Relaxed structures: Pmc21 InGaN2(100) [wurtzite (11-20)] on Pn-3m Cu2O(111)

2 cells of InGaN2(100) on 2 of Cu2O(111), with [010] along [10-1]; the film is strained by +2.5% and −4.7% in the plane and +0.8% along its normal. The learned potential PET-MAD placed the film on the substrate, for up to three pairs of terminations. DFT then relaxed up to 6 Å on each side of the interface, with the rest of the substrate held and the rest of the film rigid, and the same atoms of each slab alone.

The interface (72 Cu, 28 Ga, 28 In, 56 N and 36 O atoms), relaxed in r2SCAN+rVV10:
220
Lattice="5.996 0 0 0 10.3853 0 0 0 57.6" pbc="T T F"
O 2.999 1.243 6.76
O 0.001 6.436 6.76
Cu 1.519 0.443 7.414
Cu 4.487 0.474 7.431
Cu 2.973 2.923 7.426
Cu 4.517 5.636 7.414
Cu 1.489 5.667 7.431
Cu 5.971 8.116 7.426
Cu 0.066 2.376 7.643
Cu 3.064 7.569 7.643
O 2.997 4.707 7.917
O 5.995 9.9 7.917
O 5.98 3.453 9.206
O 2.982 8.646 9.206
Cu 3.002 4.97 9.755
Cu 5.988 5.177 9.784
Cu 0.004 10.162 9.755
Cu 2.99 10.37 9.784
Cu 1.473 2.617 9.878
Cu 4.5 2.603 9.871
Cu 1.502 7.796 9.871
Cu 4.471 7.809 9.878
O 2.985 1.713 10.392
O 5.983 6.906 10.392
O 0 0 11.59
O 2.998 5.193 11.59
Cu 0 1.731 12.202
Cu 2.998 1.731 12.202
Cu 1.499 4.327 12.202
Cu 4.497 4.327 12.202
Cu 0 6.923 12.202
Cu 2.998 6.923 12.202
Cu 1.499 9.52 12.202
Cu 4.497 9.52 12.202
O 0 3.462 12.814
O 2.998 8.654 12.814
O 2.998 1.731 14.038
O 0 6.923 14.038
Cu 1.499 0.865 14.65
Cu 4.497 0.865 14.65
Cu 0 3.462 14.65
Cu 2.998 3.462 14.65
Cu 1.499 6.058 14.65
Cu 4.497 6.058 14.65
Cu 0 8.654 14.65
Cu 2.998 8.654 14.65
O 0 0 15.262
O 2.998 5.193 15.262
O 0 3.462 16.485
O 2.998 8.654 16.485
Cu 0 0 17.097
Cu 2.998 0 17.097
Cu 1.499 2.596 17.097
Cu 4.497 2.596 17.097
Cu 0 5.193 17.097
Cu 2.998 5.193 17.097
Cu 1.499 7.789 17.097
Cu 4.497 7.789 17.097
O 2.998 1.731 17.709
O 0 6.923 17.709
O 0 0 18.933
O 2.998 5.193 18.933
Cu 0 1.731 19.545
Cu 2.998 1.731 19.545
Cu 1.499 4.327 19.545
Cu 4.497 4.327 19.545
Cu 0 6.923 19.545
Cu 2.998 6.923 19.545
Cu 1.499 9.52 19.545
Cu 4.497 9.52 19.545
O 0 3.462 20.157
O 2.998 8.654 20.157
O 2.998 1.731 21.381
O 0 6.923 21.381
Cu 1.499 0.865 21.993
Cu 4.497 0.865 21.993
Cu 0 3.462 21.993
Cu 2.998 3.462 21.993
Cu 1.499 6.058 21.993
Cu 4.497 6.058 21.993
Cu 0 8.654 21.993
Cu 2.998 8.654 21.993
O 0.002 -0.001 22.536
O 2.998 5.192 22.586
O 5.901 3.497 23.827
O 3.094 8.623 23.803
Cu 5.731 10.38 24.331
Cu 2.986 0.019 24.388
Cu 1.443 2.595 24.385
Cu 4.373 2.588 24.442
Cu 3.309 5.267 24.398
Cu 1.546 7.738 24.404
Cu 4.681 7.773 24.395
Cu 0.026 5.258 24.476
O 2.881 1.715 25.181
O 0.116 6.934 25.311
O 5.66 0.037 26.138
O 3.485 5.285 26.222
Cu 1.792 4.536 26.293
Cu 1.303 9.594 26.308
Cu 3.216 7.107 26.373
Cu 5.814 1.854 26.547
O 2.929 8.884 26.701
O 0.307 3.619 26.914
Cu 2.258 1.621 27.006
Cu 0.681 6.883 27.185
Cu 4.692 9.732 27.562
Cu 4.708 3.993 27.75
In 1.793 9.159 28.826
In 3.979 1.426 28.948
N 1.823 1.732 28.9
In 1.601 3.869 28.858
In 3.705 6.563 28.891
N 1.553 6.992 28.89
N 3.658 4.433 29.197
N 3.843 9.643 29.209
Ga 0.849 1.268 30.576
N 5.062 2.015 30.633
N 0.6 4.582 30.576
Ga 0.714 6.497 30.574
N 4.896 7.157 30.563
N 0.687 9.747 30.563
Ga 4.796 3.923 30.699
Ga 4.877 9.078 30.682
In 1.771 3.915 32.245
In 3.879 1.306 32.277
N 1.759 1.753 32.269
In 3.826 6.513 32.292
N 1.697 6.95 32.257
In 1.809 9.107 32.261
N 3.93 9.543 32.342
N 3.885 4.363 32.362
Ga 0.8 1.277 33.962
N 4.986 1.952 33.963
Ga 4.881 3.866 33.962
N 0.692 4.551 33.962
Ga 0.8 6.47 33.962
N 4.986 7.144 33.963
Ga 4.881 9.059 33.962
N 0.692 9.744 33.962
In 3.866 1.298 35.648
N 1.739 1.748 35.647
In 1.811 3.903 35.646
N 3.935 4.339 35.646
In 3.866 6.491 35.648
N 1.739 6.941 35.647
In 1.811 9.095 35.646
N 3.935 9.532 35.646
Ga 0.8 1.277 37.332
N 4.986 1.952 37.333
Ga 4.881 3.866 37.332
N 0.692 4.551 37.331
Ga 0.8 6.47 37.332
N 4.986 7.144 37.333
Ga 4.881 9.059 37.332
N 0.692 9.744 37.331
In 3.866 1.298 39.018
N 1.739 1.748 39.016
In 1.811 3.903 39.015
N 3.935 4.339 39.016
In 3.866 6.491 39.018
N 1.739 6.941 39.016
In 1.811 9.095 39.015
N 3.935 9.532 39.016
Ga 0.8 1.277 40.701
N 4.986 1.952 40.702
Ga 4.881 3.866 40.701
N 0.692 4.551 40.7
Ga 0.8 6.47 40.701
N 4.986 7.144 40.702
Ga 4.881 9.059 40.701
N 0.692 9.744 40.7
In 3.866 1.298 42.387
N 1.739 1.748 42.386
In 1.811 3.903 42.385
N 3.935 4.339 42.385
In 3.866 6.491 42.387
N 1.739 6.941 42.386
In 1.811 9.095 42.385
N 3.935 9.532 42.385
Ga 0.8 1.277 44.07
N 4.986 1.952 44.071
Ga 4.881 3.866 44.07
N 0.692 4.551 44.069
Ga 0.8 6.47 44.07
N 4.986 7.144 44.071
Ga 4.881 9.059 44.07
N 0.692 9.744 44.069
In 3.866 1.298 45.756
N 1.739 1.748 45.755
In 1.811 3.903 45.754
N 3.935 4.339 45.754
In 3.866 6.491 45.756
N 1.739 6.941 45.755
In 1.811 9.095 45.754
N 3.935 9.532 45.754
Ga 0.779 1.269 47.4
Ga 4.896 3.865 47.4
Ga 0.779 6.462 47.4
Ga 4.896 9.058 47.4
N 4.965 1.946 47.457
N 0.711 4.542 47.457
N 4.965 7.139 47.457
N 0.711 9.735 47.457
N 1.725 1.771 49.082
N 3.948 4.369 49.08
N 1.725 6.964 49.082
N 3.948 9.562 49.08
In 3.829 1.323 49.191
In 1.848 3.919 49.19
In 3.829 6.515 49.191
In 1.848 9.111 49.19
Ga 0.568 1.199 50.517
Ga 5.107 3.797 50.515
Ga 0.568 6.392 50.517
Ga 5.107 8.99 50.515
N 4.937 2.007 50.863
N 0.739 4.601 50.861
N 4.937 7.2 50.863
N 0.739 9.793 50.861

The strained slab of Pmc21 InGaN2(100) [wurtzite (11-20)] alone (28 Ga, 28 In and 56 N atoms), relaxed in r2SCAN+rVV10:
112
Lattice="5.996 0 0 0 10.3853 0 0 0 35.84" pbc="T T F"
In 3.795 1.242 7.025
N 1.756 1.756 6.975
In 1.886 3.839 7.025
N 3.925 4.352 6.975
In 3.795 6.435 7.025
N 1.756 6.948 6.975
In 1.886 9.032 7.025
N 3.925 9.544 6.975
Ga 0.821 1.291 8.605
N 5.011 1.972 8.592
Ga 4.859 3.888 8.604
N 0.669 4.568 8.592
Ga 0.821 6.484 8.604
N 5.011 7.164 8.592
Ga 4.859 9.08 8.605
N 0.669 9.761 8.592
In 3.873 1.315 10.296
N 1.745 1.756 10.318
In 1.807 3.913 10.296
N 3.935 4.35 10.318
In 3.873 6.508 10.296
N 1.745 6.948 10.317
In 1.807 9.106 10.296
N 3.935 9.543 10.318
Ga 0.8 1.284 11.979
N 4.986 1.959 11.98
Ga 4.88 3.873 11.979
N 0.692 4.559 11.979
Ga 0.8 6.477 11.979
N 4.986 7.152 11.98
Ga 4.88 9.066 11.979
N 0.692 9.751 11.979
In 3.865 1.305 13.665
N 1.738 1.755 13.664
In 1.811 3.91 13.663
N 3.934 4.346 13.663
In 3.865 6.498 13.665
N 1.738 6.948 13.664
In 1.811 9.103 13.663
N 3.934 9.539 13.663
Ga 0.8 1.284 15.349
N 4.986 1.959 15.35
Ga 4.88 3.873 15.349
N 0.692 4.559 15.348
Ga 0.8 6.477 15.349
N 4.986 7.152 15.35
Ga 4.88 9.066 15.349
N 0.692 9.751 15.348
In 3.865 1.305 17.035
N 1.738 1.755 17.034
In 1.811 3.91 17.032
N 3.934 4.346 17.033
In 3.865 6.498 17.035
N 1.738 6.948 17.034
In 1.811 9.103 17.032
N 3.934 9.539 17.033
Ga 0.8 1.284 18.718
N 4.986 1.959 18.719
Ga 4.88 3.873 18.718
N 0.692 4.559 18.717
Ga 0.8 6.477 18.718
N 4.986 7.152 18.719
Ga 4.88 9.066 18.718
N 0.692 9.751 18.717
In 3.865 1.305 20.404
N 1.738 1.755 20.403
In 1.811 3.91 20.402
N 3.934 4.346 20.402
In 3.865 6.498 20.404
N 1.738 6.948 20.403
In 1.811 9.103 20.402
N 3.934 9.539 20.402
Ga 0.8 1.284 22.087
N 4.986 1.959 22.088
Ga 4.88 3.873 22.087
N 0.692 4.559 22.087
Ga 0.8 6.477 22.087
N 4.986 7.152 22.088
Ga 4.88 9.066 22.087
N 0.692 9.751 22.087
In 3.865 1.305 23.773
N 1.738 1.755 23.772
In 1.811 3.91 23.771
N 3.934 4.346 23.771
In 3.865 6.498 23.773
N 1.738 6.948 23.772
In 1.811 9.103 23.771
N 3.934 9.539 23.771
Ga 0.779 1.277 25.417
Ga 4.895 3.872 25.417
Ga 0.779 6.469 25.417
Ga 4.895 9.065 25.417
N 4.964 1.953 25.474
N 0.71 4.549 25.474
N 4.964 7.146 25.474
N 0.71 9.742 25.474
N 1.725 1.779 27.099
N 3.948 4.376 27.097
N 1.725 6.971 27.099
N 3.948 9.569 27.097
In 3.828 1.33 27.208
In 1.847 3.926 27.207
In 3.828 6.522 27.208
In 1.847 9.119 27.207
Ga 0.567 1.206 28.535
Ga 5.107 3.805 28.532
Ga 0.567 6.399 28.535
Ga 5.107 8.997 28.532
N 4.936 2.014 28.88
N 0.738 4.608 28.878
N 4.936 7.207 28.88
N 0.738 9.801 28.878

The interface (72 Cu, 28 Ga, 28 In, 56 N and 36 O atoms), relaxed in r2SCAN+rVV10:
220
Lattice="5.996 0 0 0 10.3853 0 0 0 57.6" pbc="T T F"
O 2.999 1.243 6.919
O 0.001 6.436 6.919
Cu 1.519 0.443 7.573
Cu 4.487 0.474 7.59
Cu 2.973 2.923 7.585
Cu 4.517 5.636 7.573
Cu 1.489 5.667 7.59
Cu 5.971 8.116 7.585
Cu 0.066 2.376 7.802
Cu 3.064 7.569 7.802
O 2.997 4.707 8.076
O 5.995 9.9 8.076
O 5.98 3.453 9.365
O 2.982 8.646 9.365
Cu 3.002 4.97 9.914
Cu 5.988 5.177 9.943
Cu 0.004 10.162 9.914
Cu 2.99 10.37 9.943
Cu 1.473 2.617 10.037
Cu 4.5 2.603 10.03
Cu 1.502 7.796 10.03
Cu 4.471 7.809 10.037
O 2.985 1.713 10.55
O 5.983 6.906 10.55
O 0 0 11.749
O 2.998 5.193 11.749
Cu 0 1.731 12.361
Cu 2.998 1.731 12.361
Cu 1.499 4.327 12.361
Cu 4.497 4.327 12.361
Cu 0 6.923 12.361
Cu 2.998 6.923 12.361
Cu 1.499 9.52 12.361
Cu 4.497 9.52 12.361
O 0 3.462 12.973
O 2.998 8.654 12.973
O 2.998 1.731 14.196
O 0 6.923 14.196
Cu 1.499 0.865 14.808
Cu 4.497 0.865 14.808
Cu 0 3.462 14.808
Cu 2.998 3.462 14.808
Cu 1.499 6.058 14.808
Cu 4.497 6.058 14.808
Cu 0 8.654 14.808
Cu 2.998 8.654 14.808
O 0 0 15.42
O 2.998 5.193 15.42
O 0 3.462 16.644
O 2.998 8.654 16.644
Cu 0 0 17.256
Cu 2.998 0 17.256
Cu 1.499 2.596 17.256
Cu 4.497 2.596 17.256
Cu 0 5.193 17.256
Cu 2.998 5.193 17.256
Cu 1.499 7.789 17.256
Cu 4.497 7.789 17.256
O 2.998 1.731 17.868
O 0 6.923 17.868
O 0 0 19.092
O 2.998 5.193 19.092
Cu 0 1.731 19.704
Cu 2.998 1.731 19.704
Cu 1.499 4.327 19.704
Cu 4.497 4.327 19.704
Cu 0 6.923 19.704
Cu 2.998 6.923 19.704
Cu 1.499 9.52 19.704
Cu 4.497 9.52 19.704
O 0 3.462 20.316
O 2.998 8.654 20.316
O 2.998 1.731 21.54
O 0 6.923 21.54
Cu 1.499 0.865 22.152
Cu 4.497 0.865 22.152
Cu 0 3.462 22.152
Cu 2.998 3.462 22.152
Cu 1.499 6.058 22.152
Cu 4.497 6.058 22.152
Cu 0 8.654 22.152
Cu 2.998 8.654 22.152
O 3.006 5.198 22.697
O 0 10.381 22.775
O 0.051 3.484 23.979
O 3.016 8.584 23.97
Cu 2.817 5.127 24.505
Cu 3.083 10.375 24.482
Cu 0.136 0.164 24.61
Cu 1.546 2.563 24.578
Cu 4.535 2.597 24.56
Cu 1.516 7.672 24.622
Cu 4.508 7.703 24.63
Cu 5.993 5.166 24.763
O 3.055 1.702 25.203
O 5.988 6.901 25.396
O 2.476 4.906 26.243
O 0.299 0.253 26.449
Cu 4.428 4.318 26.434
Cu 1.862 9.443 26.446
Cu 4.811 9.545 26.697
Cu 3.018 6.614 26.826
Cu 3.066 1.158 27.041
Cu 5.506 1.821 27.109
Cu 0.949 4.063 27.088
Cu 0.403 7.537 27.128
O 3.437 8.428 27.253
O 4.286 3.042 27.84
N 2.738 0.472 28.8
N 1.205 3.186 28.818
N 1.009 8.169 28.813
N 2.933 5.703 28.866
Ga 3.037 3.814 29.014
Ga 2.788 8.953 28.959
Ga 1.079 1.316 29.051
Ga 1.219 6.324 29.21
In 3.919 1.169 30.459
In 5.983 3.733 30.495
In 3.995 6.376 30.538
In 5.933 8.964 30.463
N 0.048 0.731 30.568
N 3.819 8.53 30.562
N 3.895 3.297 30.686
N 0.077 5.872 30.66
N 2.824 0.539 32.204
N 1.109 3.131 32.224
N 2.829 5.741 32.23
N 1.078 8.343 32.188
Ga 2.896 9.012 32.245
Ga 1.021 1.22 32.261
Ga 2.913 3.816 32.269
Ga 1.032 6.42 32.289
N 0.061 0.745 33.913
In 3.933 1.181 33.913
N 3.861 3.336 33.914
In 5.988 3.786 33.916
N 0.061 5.938 33.913
In 3.933 6.374 33.913
N 3.861 8.529 33.914
In 5.988 8.979 33.916
N 2.814 0.533 35.598
Ga 1.007 1.218 35.599
N 1.113 3.132 35.6
Ga 2.922 3.807 35.599
N 2.814 5.726 35.598
Ga 1.007 6.411 35.599
N 1.113 8.325 35.6
Ga 2.922 9 35.599
N 0.061 0.745 37.283
In 3.933 1.181 37.282
N 3.861 3.336 37.284
In 5.988 3.786 37.285
N 0.061 5.938 37.283
In 3.933 6.374 37.282
N 3.861 8.529 37.284
In 5.988 8.979 37.285
N 2.814 0.533 38.967
Ga 1.007 1.218 38.968
N 1.113 3.132 38.969
Ga 2.922 3.807 38.968
N 2.814 5.726 38.967
Ga 1.007 6.411 38.968
N 1.113 8.325 38.969
Ga 2.922 9 38.968
N 0.061 0.745 40.652
In 3.933 1.181 40.652
N 3.861 3.336 40.653
In 5.988 3.786 40.654
N 0.061 5.938 40.652
In 3.933 6.374 40.652
N 3.861 8.529 40.653
In 5.988 8.979 40.654
N 2.814 0.533 42.337
Ga 1.007 1.218 42.337
N 1.113 3.132 42.338
Ga 2.922 3.807 42.337
N 2.814 5.726 42.337
Ga 1.007 6.411 42.337
N 1.113 8.325 42.338
Ga 2.922 9 42.337
N 0.061 0.745 44.021
In 3.933 1.181 44.021
N 3.861 3.336 44.022
In 5.988 3.786 44.023
N 0.061 5.938 44.021
In 3.933 6.374 44.021
N 3.861 8.529 44.022
In 5.988 8.979 44.023
N 2.814 0.533 45.706
Ga 1.007 1.218 45.706
N 1.113 3.132 45.708
Ga 2.922 3.807 45.707
N 2.814 5.726 45.706
Ga 1.007 6.411 45.706
N 1.113 8.325 45.708
Ga 2.922 9 45.707
N 0.063 0.744 47.376
In 3.931 1.182 47.382
N 3.866 3.34 47.377
In 5.995 3.78 47.386
N 0.063 5.937 47.376
In 3.931 6.374 47.382
N 3.866 8.533 47.377
In 5.995 8.973 47.386
N 2.796 0.524 49.092
Ga 0.988 1.204 49.084
N 1.135 3.122 49.094
Ga 2.944 3.8 49.086
N 2.796 5.716 49.092
Ga 0.988 6.397 49.084
N 1.135 8.315 49.094
Ga 2.944 8.992 49.086
In 4.027 1.262 50.641
In 5.902 3.857 50.646
In 4.027 6.455 50.641
In 5.902 9.049 50.646
N 0.065 0.735 50.721
N 3.866 3.335 50.727
N 0.065 5.927 50.721
N 3.866 8.527 50.727

The strained slab of Pmc21 InGaN2(100) [wurtzite (11-20)] alone (28 Ga, 28 In and 56 N atoms), relaxed in r2SCAN+rVV10:
112
Lattice="5.996 0 0 0 10.3853 0 0 0 35.84" pbc="T T F"
N 2.982 0.511 6.964
N 1.187 3.107 6.965
N 2.982 5.703 6.964
N 1.187 8.3 6.965
Ga 1.357 1.317 7.308
Ga 2.813 3.914 7.308
Ga 1.357 6.51 7.308
Ga 2.813 9.106 7.308
In 4.093 1.186 8.633
In 0.077 3.783 8.633
In 4.093 6.379 8.633
In 0.077 8.976 8.633
N 0.197 0.735 8.747
N 3.973 3.331 8.747
N 0.197 5.927 8.747
N 3.973 8.523 8.747
N 2.955 0.562 10.369
Ga 1.146 1.24 10.419
N 1.214 3.159 10.37
Ga 3.023 3.835 10.42
N 2.955 5.754 10.369
Ga 1.146 6.433 10.419
N 1.214 8.352 10.37
Ga 3.023 9.028 10.42
N 0.185 0.762 12.067
In 4.057 1.198 12.067
N 3.984 3.353 12.068
In 0.116 3.803 12.069
N 0.185 5.955 12.067
In 4.057 6.391 12.067
N 3.984 8.546 12.068
In 0.116 8.996 12.069
N 2.938 0.55 13.752
Ga 1.13 1.235 13.752
N 1.236 3.149 13.753
Ga 3.046 3.824 13.752
N 2.938 5.743 13.752
Ga 1.13 6.428 13.752
N 1.236 8.342 13.753
Ga 3.046 9.017 13.752
N 0.185 0.762 15.436
In 4.057 1.198 15.436
N 3.984 3.353 15.437
In 0.116 3.803 15.438
N 0.185 5.955 15.436
In 4.057 6.391 15.436
N 3.984 8.546 15.437
In 0.116 8.996 15.438
N 2.938 0.55 17.121
Ga 1.13 1.235 17.121
N 1.236 3.149 17.122
Ga 3.046 3.824 17.121
N 2.938 5.743 17.121
Ga 1.13 6.428 17.121
N 1.236 8.342 17.122
Ga 3.046 9.017 17.121
N 0.185 0.762 18.805
In 4.057 1.198 18.805
N 3.984 3.353 18.806
In 0.116 3.803 18.807
N 0.185 5.955 18.805
In 4.057 6.391 18.805
N 3.984 8.546 18.806
In 0.116 8.996 18.807
N 2.938 0.55 20.49
Ga 1.13 1.235 20.491
N 1.236 3.149 20.492
Ga 3.046 3.824 20.491
N 2.938 5.743 20.49
Ga 1.13 6.428 20.491
N 1.236 8.342 20.492
Ga 3.046 9.017 20.491
N 0.185 0.762 22.175
In 4.057 1.198 22.174
N 3.984 3.353 22.175
In 0.116 3.803 22.177
N 0.185 5.955 22.175
In 4.057 6.391 22.174
N 3.984 8.546 22.175
In 0.116 8.996 22.177
N 2.938 0.55 23.859
Ga 1.13 1.235 23.86
N 1.236 3.149 23.861
Ga 3.046 3.824 23.86
N 2.938 5.743 23.859
Ga 1.13 6.428 23.86
N 1.236 8.342 23.861
Ga 3.046 9.017 23.86
N 0.187 0.761 25.529
In 4.055 1.199 25.535
N 3.989 3.357 25.53
In 0.122 3.797 25.54
N 0.187 5.954 25.529
In 4.055 6.391 25.535
N 3.989 8.549 25.53
In 0.122 8.99 25.54
N 2.919 0.541 27.245
Ga 1.111 1.221 27.238
N 1.258 3.139 27.247
Ga 3.067 3.817 27.24
N 2.919 5.733 27.245
Ga 1.111 6.414 27.238
N 1.258 8.332 27.247
Ga 3.067 9.009 27.24
In 4.151 1.279 28.794
In 0.029 3.873 28.8
In 4.151 6.471 28.794
In 0.029 9.066 28.8
N 0.188 0.752 28.875
N 3.99 3.352 28.881
N 0.188 5.944 28.875
N 3.99 8.544 28.881
